Relaxed structures: P63/mmc MoTe2(0001) on Pnma PbBr2(001)

7 cells of MoTe2(0001) on 2 of PbBr2(001), with [1-540] along [1-10]; the film is strained by +0.9% and −1.4% in the plane and +0.4% along its normal. The learned potential PET-MAD placed the film on the substrate, for up to three pairs of terminations. DFT then relaxed up to 6 Å on each side of the interface, with the rest of the substrate held and the rest of the film rigid, and the same atoms of each slab alone.

The interface (32 Br, 28 Mo, 16 Pb and 56 Te atoms), relaxed in r2SCAN+rVV10:
132
Lattice="4.7317 8.0107 0 -4.7317 8.0107 0 0 0 60.48" pbc="T T F"
Br -1.178 7.851 7.42
Br 3.554 7.851 7.42
Br 1.181 2.741 8.065
Br 1.181 10.751 8.065
Pb -3.544 6.066 8.357
Pb 1.187 6.066 8.357
Pb -1.188 9.825 9.669
Pb 3.544 9.825 9.669
Br -1.177 4.968 9.839
Br -1.177 12.979 9.839
Br -3.549 7.788 10.622
Br 1.183 7.788 10.622
Br 1.183 3.863 12.311
Br 1.183 11.873 12.311
Pb -1.183 5.88 12.994
Pb -1.183 13.891 12.994
Br -1.183 9.15 13.115
Br 3.549 9.15 13.115
Br -3.549 6.871 14.615
Br 1.183 6.871 14.615
Pb 1.183 2.13 14.736
Pb 1.183 10.141 14.736
Br -1.183 4.148 15.419
Br -1.183 12.159 15.419
Br -1.183 8.153 17.099
Br 3.549 8.153 17.099
Pb -3.549 6.136 17.781
Pb 1.183 6.136 17.781
Br 1.183 2.866 17.902
Br 1.183 10.877 17.902
Br -1.183 5.145 19.402
Br -1.183 13.155 19.402
Pb -1.183 9.886 19.523
Pb 3.549 9.886 19.523
Br -3.548 7.873 20.191
Br 1.183 7.871 20.185
Br 1.188 3.755 21.848
Br 1.182 11.777 21.867
Pb -1.175 5.864 22.682
Br -1.167 9.01 22.672
Br 3.541 9.007 22.671
Pb -1.185 13.863 22.7
Pb 1.182 2.048 24.177
Pb 1.191 10.088 24.192
Br 1.18 6.769 24.341
Br -3.552 6.763 24.366
Br -1.143 3.942 24.91
Br -1.204 11.925 24.93
Te 0.306 0.878 28.129
Te 0.992 4.31 28.129
Te -1.713 6.595 28.121
Te 1.662 7.744 28.138
Te -1.041 10.01 28.145
Te -0.357 13.477 28.144
Te 2.309 11.158 28.156
Mo -1.034 4.682 29.919
Mo 2.349 5.831 29.93
Mo -3.726 6.978 29.931
Mo -0.355 8.105 29.939
Mo 3.022 9.254 29.939
Mo -3.064 10.406 29.927
Mo 0.303 11.552 29.938
Te 0.313 0.876 31.73
Te 0.983 4.307 31.723
Te -1.716 6.585 31.73
Te 1.663 7.735 31.737
Te -1.051 10.024 31.732
Te 2.333 11.175 31.727
Te -0.365 13.47 31.732
Te -1.026 4.677 35.233
Te 2.353 5.821 35.233
Te -3.73 6.966 35.233
Te -0.35 8.11 35.233
Te 3.029 9.254 35.233
Te -3.054 10.399 35.233
Te 0.325 11.543 35.233
Mo 0.319 0.866 37.032
Mo 0.995 4.299 37.032
Mo -1.709 6.588 37.032
Mo 1.671 7.733 37.032
Mo -1.033 10.021 37.032
Mo 2.347 11.166 37.032
Mo -0.357 13.454 37.032
Te -1.027 4.675 38.832
Te 2.352 5.819 38.832
Te -3.731 6.964 38.832
Te -0.352 8.108 38.832
Te 3.028 9.253 38.832
Te -3.055 10.397 38.832
Te 0.324 11.541 38.832
Te 0.315 0.867 42.384
Te 0.991 4.3 42.384
Te -1.713 6.589 42.384
Te 1.667 7.734 42.384
Te -1.037 10.022 42.384
Te 2.343 11.167 42.384
Te -0.361 13.455 42.384
Mo -1.031 4.677 44.183
Mo 2.349 5.822 44.183
Mo -3.734 6.966 44.183
Mo -0.355 8.11 44.183
Mo 3.025 9.255 44.183
Mo -3.058 10.399 44.183
Mo 0.321 11.543 44.183
Te 0.317 0.866 45.981
Te 0.993 4.3 45.981
Te -1.711 6.588 45.981
Te 1.669 7.733 45.981
Te -1.035 10.021 45.981
Te 2.345 11.166 45.981
Te -0.359 13.454 45.981
Te -1.005 4.667 49.491
Te 2.375 5.811 49.491
Te -3.709 6.955 49.491
Te -0.329 8.1 49.491
Te 3.051 9.244 49.491
Te -3.033 10.389 49.491
Te 0.347 11.533 49.491
Mo 0.339 0.856 51.289
Mo 1.015 4.29 51.289
Mo -1.689 6.578 51.289
Mo 1.691 7.723 51.289
Mo -1.013 10.011 51.289
Mo 2.367 11.156 51.289
Mo -0.337 13.445 51.289
Te -1.005 4.665 53.083
Te 2.375 5.809 53.083
Te -3.709 6.954 53.083
Te -0.329 8.098 53.083
Te 3.051 9.242 53.083
Te -3.033 10.387 53.083
Te 0.347 11.531 53.083

The strained slab of P63/mmc MoTe2(0001) alone (28 Mo and 56 Te atoms), relaxed in r2SCAN+rVV10:
84
Lattice="4.7317 8.0107 0 -4.7317 8.0107 0 0 0 38.4" pbc="T T F"
Te 0.314 0.882 6.739
Te 0.99 4.316 6.739
Te -1.714 6.603 6.739
Te 1.665 7.748 6.739
Te -1.038 10.037 6.739
Te 2.341 11.181 6.738
Te -0.362 13.47 6.739
Mo -1.034 4.692 8.531
Mo 2.346 5.837 8.53
Mo -3.738 6.981 8.53
Mo -0.358 8.126 8.53
Mo 3.022 9.27 8.53
Mo -3.062 10.415 8.531
Mo 0.318 11.559 8.53
Te 0.312 0.883 10.327
Te 0.989 4.316 10.327
Te -1.716 6.604 10.327
Te 1.665 7.749 10.327
Te -1.04 10.038 10.327
Te 2.34 11.181 10.327
Te -0.363 13.471 10.327
Te -1.01 4.685 13.812
Te 2.37 5.829 13.812
Te -3.714 6.973 13.812
Te -0.334 8.118 13.812
Te 3.046 9.262 13.812
Te -3.038 10.406 13.812
Te 0.342 11.551 13.812
Mo 0.336 0.874 15.611
Mo 1.011 4.307 15.611
Mo -1.692 6.596 15.611
Mo 1.687 7.74 15.611
Mo -1.016 10.029 15.611
Mo 2.363 11.173 15.611
Mo -0.341 13.462 15.611
Te -1.011 4.683 17.411
Te 2.369 5.827 17.411
Te -3.715 6.972 17.411
Te -0.335 8.116 17.411
Te 3.045 9.26 17.411
Te -3.039 10.405 17.411
Te 0.341 11.549 17.411
Te 0.332 0.875 20.964
Te 1.007 4.308 20.964
Te -1.696 6.597 20.964
Te 1.683 7.741 20.964
Te -1.021 10.03 20.964
Te 2.359 11.174 20.964
Te -0.345 13.463 20.964
Mo -1.014 4.685 22.763
Mo 2.366 5.829 22.763
Mo -3.718 6.974 22.763
Mo -0.338 8.118 22.763
Mo 3.042 9.262 22.763
Mo -3.042 10.407 22.763
Mo 0.338 11.551 22.763
Te 0.333 0.874 24.561
Te 1.009 4.307 24.561
Te -1.695 6.596 24.561
Te 1.685 7.74 24.561
Te -1.019 10.029 24.561
Te 2.361 11.174 24.561
Te -0.343 13.462 24.561
Te -0.988 4.674 28.07
Te 2.391 5.819 28.07
Te -3.692 6.963 28.07
Te -0.312 8.107 28.07
Te 3.067 9.252 28.07
Te -3.016 10.396 28.07
Te 0.363 11.541 28.07
Mo 0.355 0.864 29.868
Mo 1.031 4.297 29.868
Mo -1.673 6.586 29.868
Mo 1.707 7.73 29.868
Mo -0.997 10.019 29.868
Mo 2.383 11.164 29.868
Mo -0.321 13.452 29.868
Te -0.989 4.672 31.662
Te 2.391 5.817 31.662
Te -3.692 6.961 31.662
Te -0.313 8.106 31.662
Te 3.067 9.25 31.662
Te -3.017 10.394 31.662
Te 0.363 11.539 31.662
